Relaxed structures: In0.875Ga0.125As0.4375P0.5625/In0.9375Ga0.0625As0.125P0.875 on InP(001)

Each layer is strained to the substrate's lattice, and an alloy is one quasirandom cell.

A superlattice of the two layers (As14Ga4In44P34), relaxed in r2SCAN:
96
Lattice="8.3226 0 0 0 8.3226 0 0 0 35.4793" pbc="T T T"
In 4.199 4.179 0.739
In 4.228 8.311 0.662
In 8.254 8.296 0.681
In 8.283 4.195 0.794
P 6.231 0.007 2.21
P 2.109 4.194 2.207
As 2.089 8.297 2.152
P 6.212 4.163 2.281
In 2.109 2.101 3.671
In 6.213 2.058 3.716
In 2.146 6.23 3.738
In 6.182 6.274 3.7
As 0.016 2.085 5.224
As 8.311 6.237 5.188
As 4.143 1.98 5.322
P 4.179 6.34 5.272
In 4.182 4.227 6.707
Ga 4.183 8.243 6.711
In 8.303 4.18 6.767
In 8.304 8.302 6.756
P 6.124 8.3 8.101
P 6.222 4.172 8.196
As 2.191 8.203 8.194
As 2.1 4.271 8.29
In 6.168 2.057 9.588
In 6.218 6.256 9.64
In 2.146 2.05 9.671
Ga 2.106 6.262 9.722
P 0.085 6.261 11.021
As 8.297 2.062 11.109
P 4.078 6.24 11.072
P 4.183 2.08 11.159
In 0.025 4.229 12.58
In 4.141 4.181 12.586
In 4.182 8.3 12.572
In 8.301 8.252 12.604
P 6.242 4.198 14.023
P 2.084 4.169 14.095
As 2.092 8.32 14.131
P 6.23 8.285 14.074
In 6.245 2.1 15.474
In 2.076 2.134 15.633
In 2.133 6.194 15.634
In 6.196 6.22 15.562
As 4.22 2.102 17.126
As 8.262 2.103 17.134
P 4.191 6.214 17.115
As 8.301 6.217 17.098
In 4.238 8.265 18.61
In 8.245 8.299 18.646
In 4.207 4.213 18.679
In 8.279 4.184 18.714
As 2.09 0.003 20.084
P 2.09 4.168 20.1
P 6.234 4.269 20.234
P 6.233 8.211 20.209
In 2.091 2.122 21.596
In 6.234 2.075 21.58
In 2.075 6.211 21.598
Ga 6.243 6.243 21.592
P 4.262 6.24 22.947
P 8.32 2.085 23.037
P 8.218 6.24 22.963
P 4.166 2.086 23.052
In 4.183 4.194 24.468
In 8.301 4.179 24.479
In 4.177 8.293 24.461
In 8.307 8.307 24.472
P 2.088 4.182 25.927
P 2.088 8.305 25.925
P 6.235 4.171 25.954
P 6.235 8.315 25.952
In 2.124 2.079 27.394
In 6.202 2.086 27.393
In 2.085 6.246 27.424
In 6.239 6.239 27.423
P 4.177 2.086 28.921
As 8.31 2.086 28.917
P 4.166 6.24 28.89
P 8.319 6.238 28.88
In 4.178 4.182 30.389
In 8.307 4.225 30.421
In 4.223 8.305 30.372
In 8.26 8.26 30.401
P 2.088 4.173 31.843
As 2.085 -0.001 31.862
P 6.236 4.272 31.908
P 6.236 8.215 31.946
In 2.068 2.134 33.347
In 6.253 2.102 33.284
Ga 6.236 6.223 33.299
In 2.087 6.2 33.36
P 4.286 6.22 34.685
P 8.2 6.211 34.687
P 4.181 2.108 34.751
P 8.301 2.117 34.793
